Relaxed surfaces of CuNi2Ra2 (P-3m1)

Miller indices refer to the conventional cell with roughly a = 4.3 Å, c = 9.6 Å. A slab's termination, or an adsorbate's site, needn't be the most stable one. Unless it was free, the lattice is the bulk crystal's, which may come from another functional.

A (0001) slab (2 Cu, 4 Ni and 4 Ra atoms), relaxed in r2SCAN:
10
Lattice="4.2387 0 0 -2.1193 3.6708 0 0 0 30.5836" pbc="T T F"
Ra 2.119 1.224 7.983
Ni 0 2.447 10.253
Cu 0 0 10.53
Ni 2.119 1.224 10.807
Ra 0 2.447 13.112
Ra 2.119 1.224 17.471
Ni 0 2.447 19.777
Cu 0 0 20.054
Ni 2.119 1.224 20.331
Ra 0 2.447 22.6
